Relaxed structures from a DFT study of a Ge dangling bond (backed by two Ge and one O) near the interface of Al2O3 on Ge(001)

They can include metastable forms and reference structures, such as a clean host or a free molecule. Learned potentials proposed many of the starting structures, and made any amorphous part.

A periodic cell (Al104Ge192H7O180, charge -1), relaxed in HSE06:
483
Lattice="11.3521 11.3521 0 -11.3521 11.3521 0 0.9681 0.4424 29.8057" pbc="T T T"
O -2.819 8.742 0.076
O 8.534 8.742 0.075
Ge -6.341 10.558 0.436
Ge 5.011 10.558 0.436
Ge -9.294 13.309 0.524
Ge 2.058 13.308 0.524
Ge -6.967 15.588 0.481
Ge 4.385 15.588 0.479
Ge -0.754 4.88 0.744
Ge -3.886 12.778 0.674
Ge 7.466 12.779 0.675
Ge -0.754 16.232 0.743
Ge 1.077 6.556 0.808
Ge -3.883 7.452 0.818
Ge 1.077 17.907 0.807
Ge -3.882 18.804 0.817
Ge -1.474 9.709 0.86
Ge -1.474 21.061 0.86
Ge 0.309 3.045 1.935
Ge -8.011 11.653 1.899
Ge 3.341 11.653 1.899
Ge -5.379 14.295 1.918
Ge 5.973 14.295 1.918
Ge 0.309 14.396 1.934
Ge 3.077 5.755 1.957
Ge -5.51 8.802 1.988
Ge 5.842 8.802 1.987
Ge 3.078 17.107 1.956
Ge -2.505 5.856 2.101
Ge 0.248 8.486 2.072
Ge -2.506 17.207 2.1
Ge 0.248 19.838 2.071
Ge -2.57 11.429 2.174
Ge 8.782 11.429 2.174
Ge -9.596 10.126 3.229
Ge 1.755 10.126 3.23
Ge -6.881 7.264 3.335
Ge 4.471 7.264 3.336
Ge -1.064 1.559 3.387
Ge -4.017 4.415 3.368
Ge -1.063 12.91 3.387
Ge -4.017 15.767 3.367
Ge 1.764 4.325 3.472
Ge -4.01 10.022 3.538
Ge 7.341 10.021 3.538
Ge -6.723 12.954 3.493
Ge 4.629 12.953 3.492
Ge 1.764 15.677 3.47
Ge -1.166 7.243 3.618
Ge -1.166 18.595 3.616
Ge -2.55 2.985 4.781
Ge -5.415 5.863 4.787
Ge 5.937 5.862 4.787
Ge -8.266 8.691 4.773
Ge 3.085 8.69 4.774
Ge -10.988 11.493 4.788
Ge 0.363 11.492 4.788
Ge -2.551 14.336 4.781
Ge 0.314 5.762 4.876
Ge -5.37 11.499 4.912
Ge 5.982 11.498 4.911
Ge -8.187 14.31 4.91
Ge 3.165 14.31 4.909
Ge 0.314 17.114 4.873
Ge -2.58 8.664 4.973
Ge -2.58 20.016 4.972
Ge 1.7 7.252 6.247
Ge -6.83 10.066 6.246
Ge 4.521 10.066 6.246
Ge 1.7 18.604 6.243
Ge -1.137 4.37 6.256
Ge -4.005 7.214 6.307
Ge -1.097 10.113 6.26
Ge -9.614 12.885 6.29
Ge -3.931 12.927 6.275
Ge 1.738 12.885 6.289
Ge 7.421 12.927 6.274
Ge -1.136 15.723 6.253
Ge -6.788 15.787 6.263
Ge 4.564 15.787 6.261
Ge -4.006 18.567 6.306
Ge -1.097 21.465 6.259
Ge 0.284 2.967 7.68
Ge -2.544 5.794 7.684
Ge 3.133 5.84 7.677
Ge -5.415 8.667 7.69
Ge 0.277 8.654 7.683
Ge 5.934 8.664 7.69
Ge -8.207 11.467 7.704
Ge -2.512 11.516 7.701
Ge 3.143 11.465 7.705
Ge 8.841 11.517 7.7
Ge 0.282 14.318 7.677
Ge -5.372 14.35 7.68
Ge 5.981 14.352 7.679
Ge -2.546 17.144 7.681
Ge 3.135 17.194 7.674
Ge 0.279 20.006 7.679
Ge -1.112 1.574 9.129
Ge -3.942 4.385 9.107
Ge 1.704 4.408 9.095
Ge -1.142 7.227 9.119
Ge -6.818 7.252 9.105
Ge 4.531 7.252 9.108
Ge -3.964 10.081 9.098
Ge 1.703 10.061 9.093
Ge 7.386 10.083 9.093
Ge -6.787 12.911 9.108
Ge -1.11 12.925 9.129
Ge 4.566 12.909 9.104
Ge -3.944 15.738 9.108
Ge 1.707 15.758 9.089
Ge -1.142 18.58 9.111
Ge 1.703 21.414 9.09
Ge 3.096 2.949 10.52
Ge 5.981 5.828 10.475
Ge 3.088 8.643 10.517
Ge -2.568 8.653 10.542
Ge 8.783 8.651 10.535
Ge 0.317 11.496 10.51
Ge 11.677 11.503 10.507
Ge -2.547 14.322 10.547
Ge 3.096 14.298 10.517
Ge 8.81 14.328 10.549
Ge 0.3 17.173 10.545
Ge 5.991 17.188 10.473
Ge 3.097 20.003 10.513
Ge 0.301 5.822 10.556
Ge -5.344 11.521 10.551
Ge 6.007 11.519 10.55
Ge 4.55 4.408 11.838
Ge 4.567 15.75 11.823
Ge -6.84 10.088 11.883
Ge -1.12 10.111 11.895
Ge 4.509 10.084 11.877
Ge 10.227 10.121 11.88
Ge 1.688 1.536 12.009
Ge -1.097 4.355 11.962
Ge -3.998 7.217 11.969
Ge 7.348 7.22 11.957
Ge 1.693 7.276 12.001
Ge -3.916 12.916 12.026
Ge 1.692 12.879 12.005
Ge 7.439 12.916 12.02
Ge -1.093 15.705 11.953
Ge 1.695 18.628 11.984
Ge -2.497 5.808 13.343
Ge 3.151 5.766 13.29
Ge -5.481 8.675 13.314
Ge 5.86 8.663 13.31
Ge -5.422 14.402 13.315
Ge 5.942 14.406 13.318
Ge -2.522 17.136 13.327
Ge 3.179 17.129 13.262
Ge 0.251 8.76 13.384
Ge -8.207 11.447 13.402
Ge 3.135 11.43 13.403
Ge -2.407 11.506 13.425
Ge 8.953 11.513 13.426
Ge 0.266 20.135 13.361
Ge 0.226 2.895 13.471
Ge 0.206 14.225 13.465
Ge -3.991 10.085 14.623
Ge 7.343 10.099 14.595
Ge 1.8 15.669 14.648
Ge 1.695 4.414 14.703
Ge -1.083 7.238 14.745
Ge -6.722 12.878 14.741
Ge 4.648 12.854 14.716
Ge -1.174 18.676 14.686
Ge 4.463 7.216 14.758
Ge -3.895 15.68 14.781
Ge 7.478 15.683 14.774
Ge 4.482 18.556 14.758
Ge 1.66 10.13 14.924
Ge 1.646 21.516 14.92
Ge -1.227 12.976 15.146
Ge 10.134 12.993 15.135
Ge 0.412 17.254 15.827
Ge -5.076 6.056 15.996
Ge 6.255 6.064 15.989
Ge -2.755 8.55 16.018
Ge 8.538 8.587 16.038
Ge -4.92 11.848 15.972
Ge 6.446 11.855 15.975
Ge 3.055 2.85 16.076
Ge 3.103 14.142 16.11
Ge 0.234 5.731 16.167
Ge 2.774 8.336 16.186
Ge 2.782 19.714 16.153
Ge -3.435 13.823 16.383
Ge 7.935 13.829 16.384
Ge 0.577 0.456 16.573
Ge 0.582 11.773 16.561
O -3.905 7.259 16.674
O 7.449 7.253 16.674
O 1.581 7.067 16.825
O 1.501 18.419 16.819
H -0.309 16.574 17.008
O 1.762 1.911 17.084
O 1.769 13.258 17.088
H 5.925 11.48 17.349
O -2.254 9.48 17.381
O 9.096 9.49 17.389
H -5.427 11.492 17.356
O -4.975 14.489 17.38
O 6.386 14.488 17.38
O -7.766 9.113 17.471
O 3.611 9.149 17.457
O 3.57 3.552 17.636
O 3.584 14.892 17.648
O 5.785 5.841 17.718
O 5.789 17.192 17.72
O 0.357 10.988 18.078
O -2.65 13.677 18.055
O 8.707 13.666 18.058
O 0.356 22.346 18.077
O -4.877 9.16 18.214
O 6.488 9.154 18.219
Al -6.115 15.569 18.391
Al 5.257 15.57 18.397
Al 0.951 6.733 18.539
Al 6.601 7.344 18.543
Al -4.745 7.353 18.535
Al 1.84 3.148 18.572
Al 1.841 14.491 18.569
Al 0.986 18.102 18.58
Al -6.569 9.17 18.689
Al 4.789 9.176 18.688
O 1.667 5.07 18.841
O 1.685 16.436 18.802
O 0.064 3.034 18.995
Al -2.999 9.36 18.986
Al 8.346 9.358 18.994
Al 7.051 13.747 18.977
Al -4.309 13.753 18.977
O 0.058 14.407 18.977
O 1.23 8.292 19.184
O -5.566 12.609 19.219
O 5.792 12.603 19.213
O 1.254 19.669 19.183
O -0.603 17.549 19.327
O -0.617 6.192 19.368
O -3.217 7.571 19.397
Al 0.339 9.758 19.369
O -3.212 18.914 19.391
Al 0.34 21.127 19.372
Al -1.489 13.57 19.531
Al 9.871 13.568 19.538
O -6.293 7.67 19.57
O 5.059 7.673 19.571
O -4.758 15.289 19.732
O 6.598 15.282 19.735
O 4.358 4.77 19.826
O -1.296 9.159 19.842
O 4.365 16.12 19.825
O -1.29 20.504 19.835
O -6.898 10.385 19.928
O 4.461 10.385 19.933
Al -0.141 4.57 20.026
O -3.637 10.647 20.049
Al -0.153 15.922 20.024
O 7.715 10.643 20.059
O 2.496 2.999 20.227
Al -5.322 11.273 20.212
Al 6.032 11.276 20.219
O 2.49 14.356 20.222
Al 2.701 4.917 20.34
Al -1.565 7.427 20.332
O -3.242 13.231 20.34
O 8.111 13.227 20.345
Al 2.706 16.27 20.322
Al -1.567 18.777 20.324
O -1.084 12.05 20.553
O 10.267 12.039 20.558
O -1.582 3.724 20.679
O 1.361 10.681 20.688
O -1.588 15.084 20.672
O 1.359 22.037 20.692
O 2.955 6.561 21.096
Al -8.255 10.466 21.086
Al 3.098 10.464 21.084
Al -5.739 15.772 21.128
Al 5.618 15.768 21.133
O 2.951 17.918 21.078
O 1.058 4.948 21.3
Al 4.519 7.482 21.255
Al -2.797 11.658 21.339
Al 8.556 11.658 21.346
O 1.06 16.307 21.272
Al 4.524 18.837 21.255
Al 0.274 11.779 21.642
Al 11.625 11.782 21.649
Al -2.952 14.466 21.594
Al 8.405 14.465 21.596
O 5.652 6.118 21.693
O -0.189 7.377 21.732
O 5.649 17.467 21.696
O -0.19 18.712 21.715
O -2.581 6.972 21.825
O -2.579 18.321 21.817
Al 2.724 2.381 21.87
Al 1.386 6.601 21.922
Al 2.725 13.733 21.867
Al 1.391 17.95 21.917
O -7.84 8.98 22.003
O 3.516 8.981 22.003
O -5.098 11.496 21.991
O 6.257 11.501 21.996
O -7.906 11.993 22.015
O 3.447 11.994 22.012
O -5.115 8.497 22.114
O 6.245 8.5 22.115
O -6.783 14.643 22.062
O 4.563 14.641 22.059
O 0.972 1.88 22.327
Al -4.284 6.967 22.28
Al 7.07 6.968 22.279
O 0.972 13.231 22.32
O -4.088 15.563 22.331
O 7.26 15.558 22.332
O -2.543 13.019 22.563
O 8.811 13.018 22.568
O -2.854 10.333 22.67
O 8.5 10.332 22.675
Al -1.317 7.096 23.056
Al -4.595 9.862 23.097
Al 6.759 9.862 23.101
O -0.078 10.878 23.149
Al -6.45 11.936 23.058
Al 4.9 11.935 23.059
Al -1.316 18.445 23.05
O 11.276 10.877 23.152
O 2.581 3.233 23.498
O 2.577 14.588 23.494
O 1.704 6.696 23.586
O 1.704 18.037 23.579
Al -7.497 9.054 23.757
Al 3.855 9.052 23.757
Al -7.05 14.796 23.805
Al 4.297 14.796 23.805
O -6.243 10.365 23.869
O 5.109 10.365 23.871
O -3.965 17.781 23.95
Al 0.9 2.682 24.044
O -3.972 6.427 23.952
Al -1.594 10.239 23.956
Al 9.761 10.24 23.96
Al 0.898 14.03 24.041
Al -4.243 15.927 24.088
Al 7.106 15.925 24.09
O -0.977 5.78 24.236
O -1.356 8.449 24.178
O -0.975 17.128 24.228
O -1.347 19.799 24.171
O -6.523 13.164 24.308
Al -2.486 13.177 24.274
O 4.825 13.165 24.308
Al 8.867 13.178 24.279
O -1.057 2.884 24.421
O 4.428 7.586 24.395
O -1.056 14.233 24.416
O 4.423 18.937 24.394
O -6.05 16.11 24.525
O 5.298 16.109 24.524
O -8.764 10.01 24.635
O 2.588 10.01 24.635
Al 1.046 10.901 24.555
O -3.98 14.102 24.551
O 7.37 14.101 24.554
Al 1.047 22.256 24.557
Al 0.769 5.916 24.722
Al 0.769 17.266 24.72
O -4.22 9.105 24.829
O 7.134 9.107 24.831
O -2.321 11.556 24.98
O 9.032 11.556 24.983
O 1.316 12.574 25.047
O 1.315 1.224 25.05
O 0.87 4.23 25.175
O 0.868 15.58 25.174
Al -1.422 4.386 25.382
Al 4.897 6.326 25.438
Al -3.718 7.456 25.367
Al 7.634 7.456 25.367
Al -1.419 15.735 25.379
Al 4.897 17.678 25.436
O -0.132 10.055 25.579
O -0.134 21.407 25.578
O -3.2 4.693 25.659
O -3.197 16.045 25.657
Al -0.642 8.247 25.931
Al -0.639 19.599 25.929
Al -6.177 12.806 26.049
Al 5.174 12.807 26.049
O 0.663 6.976 26.137
O 0.666 18.328 26.132
O -4.772 11.717 26.165
O 6.579 11.718 26.167
Al -4.938 9.963 26.256
Al 6.414 9.964 26.259
Al -4.047 14.57 26.302
Al 7.304 14.571 26.306
O -2.316 7.625 26.403
Al -8.111 10.142 26.358
Al 3.241 10.141 26.358
O -2.314 18.98 26.4
O -5.018 6.872 26.468
O 6.336 6.871 26.468
O -7.637 11.929 26.46
O 3.715 11.928 26.459
O 2.751 3.092 26.674
O 3.763 5.869 26.721
Al -2.956 11.659 26.709
Al 8.396 11.66 26.711
Al 2.113 12.785 26.749
O 2.751 14.443 26.671
O 3.762 17.22 26.719
Al -9.239 12.787 26.751
O -5.681 14.305 26.811
O 5.669 14.306 26.812
O -6.479 9.6 26.947
O 4.873 9.6 26.949
O -2.834 13.479 26.877
O 8.517 13.48 26.88
Al 0.901 15.181 26.949
Al 0.901 3.83 26.95
O -0.909 4.045 27.039
O 2.754 8.505 26.963
O -0.909 15.395 27.037
O 2.754 19.856 26.962
O -9.665 10.967 27.217
O 1.687 10.967 27.217
Al 2.138 6.834 27.265
O -3.444 9.951 27.311
O 7.909 9.952 27.313
Al 2.139 18.185 27.263
Al -0.094 10.561 27.424
Al -0.094 21.913 27.425
O 0.573 2.158 27.477
O 0.573 13.509 27.475
Al 3.434 4.352 27.623
O -0.655 8.899 27.643
O -1.375 11.728 27.568
O 9.977 11.729 27.57
Al 3.435 15.702 27.621
O -0.653 20.249 27.642
Al -1.222 13.613 27.748
Al 10.131 13.615 27.75
O 1.757 5.089 27.86
Al -2.382 8.656 27.929
Al 8.972 8.655 27.928
O 1.757 16.44 27.858
Al -4.967 6.823 28.275
Al 6.386 6.823 28.275
Al 3.876 8.614 28.425
Al 3.876 19.966 28.424
O -3.36 7.463 28.899
H -5.806 10.508 28.887
H 5.546 10.509 28.887
O -5.123 16.549 28.886
O 6.229 16.548 28.884
O -3.359 18.815 28.898
O 2.544 7.321 28.969
Al -9.225 11.037 28.983
Al 2.127 11.037 28.983
O -8.773 12.712 29.005
O 2.579 12.712 29.004
O 2.543 18.672 28.968
O -6.111 7.793 29.059
O 5.243 7.794 29.059
H -0.369 5.032 29.179
H -0.369 16.383 29.178
O 0.414 10.774 29.289
O 0.414 22.126 29.29
O 3.946 3.769 29.369
O -8.06 9.922 29.441
O 3.292 9.923 29.442
O -1.776 13.941 29.403
O 9.576 13.942 29.405
O 3.946 15.121 29.368
O -4.063 12.102 29.697
O 7.29 12.102 29.697
